Relaxed structures: P-1 CaGe2O5(010) on P4/nmm BiOCl(001)

2 cells of CaGe2O5(010) on 5 of BiOCl(001), with [100] along [110]; the film is strained by +2.6% and +1.6% in the plane and −1.1% along its normal. The learned potential PET-MAD placed the film on the substrate, for up to three pairs of terminations. DFT then relaxed up to 6 Å on each side of the interface, with the rest of the substrate held and the rest of the film rigid, and the same atoms of each slab alone.

The interface (30 Bi, 16 Ca, 30 Cl, 32 Ge and 110 O atoms), relaxed in r2SCAN+rVV10:
218
Lattice="3.8929 3.8929 0 -11.6787 7.7858 0 0 0 56" pbc="T T F"
Cl -5.84 3.897 7.173
Cl -1.947 3.897 7.173
Cl 1.946 3.897 7.173
Cl -9.733 7.79 7.173
Cl -5.84 7.79 7.173
Bi -0.005 1.946 8.549
Bi -7.791 5.839 8.549
Bi -3.898 5.839 8.549
Bi -0.005 5.839 8.549
Bi -7.791 9.732 8.549
O -0.001 0.004 9.803
O -1.948 1.949 9.801
O 1.945 1.949 9.801
O -3.894 3.897 9.803
O -0.001 3.897 9.803
O -5.841 5.842 9.801
O -1.948 5.842 9.801
O -7.787 7.79 9.803
O -3.894 7.79 9.803
O -5.841 9.735 9.801
Bi -5.841 3.897 11.051
Bi -1.949 3.897 11.051
Bi 1.944 3.897 11.051
Bi -9.734 7.79 11.051
Bi -5.841 7.79 11.051
Cl 0 1.946 12.391
Cl -7.786 5.839 12.391
Cl -3.893 5.839 12.391
Cl 0 5.839 12.391
Cl -7.786 9.732 12.391
Cl -5.839 3.893 14.566
Cl -1.946 3.893 14.566
Cl 1.947 3.893 14.566
Cl -9.732 7.786 14.566
Cl -5.839 7.786 14.566
Bi 0 1.946 15.896
Bi -7.786 5.839 15.896
Bi -3.893 5.839 15.896
Bi 0 5.839 15.896
Bi -7.786 9.732 15.896
O 0 0 17.154
O -1.946 1.946 17.154
O 1.947 1.946 17.154
O -3.893 3.893 17.154
O 0 3.893 17.154
O -5.839 5.839 17.154
O -1.946 5.839 17.154
O -7.786 7.786 17.154
O -3.893 7.786 17.154
O -5.839 9.732 17.154
Bi -5.839 3.893 18.412
Bi -1.946 3.893 18.412
Bi 1.947 3.893 18.412
Bi -9.732 7.786 18.412
Bi -5.839 7.786 18.412
Cl 0 1.946 19.742
Cl -7.786 5.839 19.742
Cl -3.893 5.839 19.742
Cl 0 5.839 19.742
Cl -7.786 9.732 19.742
Cl -5.839 3.893 21.917
Cl -1.946 3.893 21.917
Cl 1.947 3.893 21.917
Cl -9.732 7.786 21.917
Cl -5.839 7.786 21.917
Bi -7.788 5.792 23.22
Bi -7.808 9.759 23.213
Bi -0.001 1.982 23.284
Bi -3.898 5.809 23.271
Bi 0.011 5.839 23.267
O -1.942 2.017 24.499
O -3.918 3.882 24.542
O -0.01 3.936 24.509
O -5.88 5.792 24.512
O -1.961 5.832 24.517
O -11.627 7.779 24.484
O -7.798 7.758 24.474
O -3.928 7.764 24.508
O -9.679 9.723 24.509
O -5.856 9.697 24.488
Bi -9.734 7.787 25.649
Bi -1.937 3.903 25.693
Bi -5.854 7.76 25.698
Bi 1.971 3.889 25.924
Bi -1.975 7.798 25.851
Cl 0.201 2.136 27.041
Cl -4.012 5.689 27.147
Cl -8.027 5.854 27.219
Cl 0.017 5.88 27.158
Cl -7.626 9.48 27.248
O 2.577 3.953 28.122
O -2.308 7.699 28.577
Ca -6.321 9.935 29.65
Ge 1.99 4.167 29.681
Ca -0.885 6.257 29.717
O -5.374 7.774 29.688
Ge -3.572 8.053 29.68
O 0.233 3.949 29.791
O -1.798 1.916 30.343
O -7.583 5.838 30.298
O 2.935 3.017 30.728
O -1.989 4.516 30.73
O -7.67 8.447 30.732
O -2.968 6.912 30.949
Ge -0.653 3.135 31.131
Ge -6.387 7.037 31.103
O 0.698 1.724 31.412
Ge -9.212 9.122 31.423
Ge -3.44 5.196 31.496
O -5.192 5.594 31.452
O -9.874 7.272 31.802
O -4.114 3.374 31.898
O -5.368 8.258 32.422
O 0.445 4.346 32.465
Ge -3.186 2.164 32.81
O -1.449 2.571 32.806
Ca 3.468 4.153 32.778
Ge -8.991 6.079 32.792
O -7.265 6.479 32.798
Ca -2.401 8.037 32.866
O -2.74 5.575 33.106
O -8.603 9.529 33.069
O -5.761 10.023 34.434
O 0.073 6.123 34.459
Ge -3.509 5.635 34.648
Ge -9.348 9.528 34.648
O 0.604 1.376 34.663
Ca -0.424 3.757 34.651
O -5.235 5.269 34.663
Ca -6.263 7.65 34.651
O 2.456 3.463 35.058
O -3.383 7.356 35.058
O -2.631 4.482 35.645
O -8.47 8.375 35.645
O -1.528 2.119 35.856
O -7.367 6.012 35.856
Ge -0.34 0.746 36.213
Ge -3.259 2.692 36.214
Ge -6.179 4.639 36.213
Ge -9.098 6.585 36.214
O -1.096 7.161 36.571
O -6.935 11.054 36.571
O 0.007 4.798 36.781
O -5.832 8.691 36.781
O 0.757 1.924 37.367
O -5.083 5.817 37.367
Ge 0.884 3.645 37.778
O 2.61 4.012 37.763
Ca -2.203 5.523 37.775
Ge -4.955 7.538 37.778
O -3.229 7.904 37.763
Ca -8.043 9.416 37.775
O -2.675 3.154 37.963
O -8.514 7.047 37.963
O 0.174 3.654 39.38
O -5.665 7.547 39.38
Ca -0.3 1.287 39.569
Ge -3.385 3.165 39.566
Ca -6.139 5.18 39.569
O -1.218 6.691 39.581
Ge -9.224 7.058 39.566
O -7.057 10.584 39.581
O -3.259 4.886 39.975
O -9.098 8.778 39.975
O -2.507 2.012 40.563
O -8.346 5.905 40.563
O 2.489 3.542 40.774
O -3.35 7.435 40.774
Ge 0.758 4.115 41.131
Ge -2.162 6.062 41.131
Ge -5.081 8.008 41.131
Ge -8.002 9.955 41.131
O -0.972 4.691 41.489
O -6.811 8.584 41.489
O 0.132 2.328 41.699
O -5.708 6.221 41.699
O -4.959 3.347 42.285
O -10.798 7.239 42.285
Ge 1.008 1.174 42.695
Ca -2.079 3.053 42.693
Ge -4.831 5.067 42.695
O -3.105 5.434 42.681
Ca -7.918 6.946 42.693
O -8.944 9.327 42.681
O 1.343 4.577 42.88
O -4.497 8.47 42.88
O 0.226 1.251 44.233
O -5.614 5.144 44.233
Ge 0.701 4.627 44.548
Ca -2.057 6.526 44.483
Ge -5.138 8.52 44.548
Ca -7.896 10.419 44.483
O -1.03 4.251 44.59
O -6.87 8.144 44.59
O -2.893 2.439 44.923
O -8.732 6.332 44.923
O 1.602 3.415 45.49
O -4.238 7.308 45.49
Ge 0.926 1.585 45.853
O -3.155 5.087 45.924
Ge -4.913 5.478 45.853
O -8.994 8.98 45.924
Ge -1.913 3.628 46.294
Ge -7.753 7.521 46.294
O -5.353 3.741 46.357
O -11.192 7.634 46.357
O -0.546 2.237 46.659
O -6.386 6.13 46.659
O -0.779 4.805 47.173
O -6.619 8.698 47.173
O -2.895 2.835 47.657
Ca 2.362 4.355 47.665
Ge -0.797 6.525 47.653
O -8.734 6.728 47.657
Ca -3.477 8.248 47.665
Ge -6.637 10.418 47.653
O -1.94 7.037 48.816
O -7.78 10.93 48.816

The strained slab of P-1 CaGe2O5(010) alone (16 Ca, 32 Ge and 80 O atoms), relaxed in r2SCAN+rVV10:
128
Lattice="3.8929 3.8929 0 -11.6787 7.7858 0 0 0 33.6" pbc="T T F"
O 3.32 3.662 6.648
O -2.519 7.555 6.647
O 0.394 3.955 7.815
Ge 2.187 4.168 7.817
Ca -0.985 6.336 7.789
O -5.445 7.848 7.815
Ge -3.652 8.061 7.817
Ca -6.824 10.229 7.789
O -1.72 1.988 8.309
O -7.559 5.881 8.309
O -1.947 4.564 8.819
O -7.786 8.458 8.82
O 2.85 3.055 9.113
O -2.99 6.949 9.113
Ge -0.583 3.167 9.178
Ge -6.422 7.06 9.178
O 0.652 1.701 9.536
O -5.187 5.594 9.536
Ge -3.428 5.21 9.615
Ge -9.268 9.103 9.615
O -4.101 3.378 9.972
O -9.941 7.271 9.972
O 0.399 4.353 10.544
O -5.441 8.245 10.544
Ge -3.193 2.167 10.905
O -1.462 2.552 10.874
Ge -9.032 6.06 10.905
O -7.301 6.444 10.874
Ca 3.45 4.164 10.99
Ca -2.389 8.056 10.99
O -2.744 5.55 11.241
O -8.584 9.443 11.241
O 0.075 6.111 12.568
O -5.765 10.004 12.568
O 0.59 1.366 12.796
Ca -0.439 3.748 12.784
O -5.25 5.259 12.796
Ge -3.523 5.625 12.781
Ca -6.278 7.641 12.784
Ge -9.363 9.518 12.781
O 2.442 3.453 13.19
O -3.397 7.346 13.19
O -2.646 4.472 13.778
O -8.485 8.365 13.778
O -1.542 2.11 13.988
O -7.382 6.003 13.988
Ge -0.354 0.737 14.345
Ge -3.273 2.682 14.346
Ge -6.194 4.629 14.345
Ge -9.113 6.575 14.346
O -1.11 7.152 14.704
O -6.95 11.045 14.704
O -0.007 4.789 14.914
O -5.846 8.682 14.914
O 0.742 1.914 15.499
O -5.097 5.807 15.499
Ge 0.87 3.635 15.91
O 2.596 4.002 15.896
Ca -2.218 5.513 15.908
Ge -4.97 7.528 15.91
O -3.244 7.895 15.896
Ca -8.057 9.406 15.908
O -2.689 3.145 16.095
O -8.528 7.038 16.095
O 0.16 3.645 17.513
O -5.68 7.538 17.513
Ca -0.314 1.278 17.702
Ge -3.399 3.155 17.699
Ca -6.154 5.17 17.702
O -1.232 6.682 17.714
Ge -9.239 7.048 17.699
O -7.072 10.575 17.714
O -3.273 4.876 18.108
O -9.113 8.769 18.108
O -2.521 2.002 18.696
O -8.361 5.895 18.696
O 2.475 3.533 18.906
O -3.364 7.425 18.906
Ge 0.744 4.105 19.264
Ge -2.177 6.052 19.263
Ge -5.095 7.998 19.264
Ge -8.016 9.945 19.263
O -0.986 4.682 19.622
O -6.826 8.575 19.622
O 0.117 2.319 19.832
O -5.722 6.212 19.832
O -4.973 3.337 20.417
O -10.812 7.23 20.417
Ge 0.994 1.165 20.828
Ca -2.094 3.043 20.826
Ge -4.846 5.058 20.828
O -3.119 5.425 20.813
Ca -7.933 6.936 20.826
O -8.959 9.318 20.813
O 1.328 4.567 21.013
O -4.511 8.46 21.013
O 0.211 1.241 22.366
O -5.628 5.134 22.366
Ca -2.071 6.516 22.615
Ca -7.91 10.409 22.615
O -1.045 4.242 22.722
Ge 0.687 4.617 22.681
O -6.884 8.134 22.722
Ge -5.152 8.51 22.681
O -2.907 2.43 23.056
O -8.746 6.323 23.056
O 1.587 3.406 23.623
O -4.252 7.299 23.623
Ge 0.912 1.575 23.986
Ge -4.927 5.468 23.986
O -3.169 5.078 24.056
O -9.009 8.971 24.056
Ge -1.928 3.618 24.426
Ge -7.767 7.511 24.426
O -5.367 3.732 24.49
O -11.206 7.624 24.49
O -0.561 2.228 24.792
O -6.4 6.121 24.792
O -0.794 4.795 25.306
O -6.633 8.688 25.306
O -2.909 2.826 25.79
Ca 2.348 4.345 25.798
Ge -0.812 6.515 25.786
O -8.749 6.718 25.79
Ca -3.491 8.238 25.798
Ge -6.651 10.408 25.786
O -1.955 7.027 26.948
O -7.794 10.92 26.948
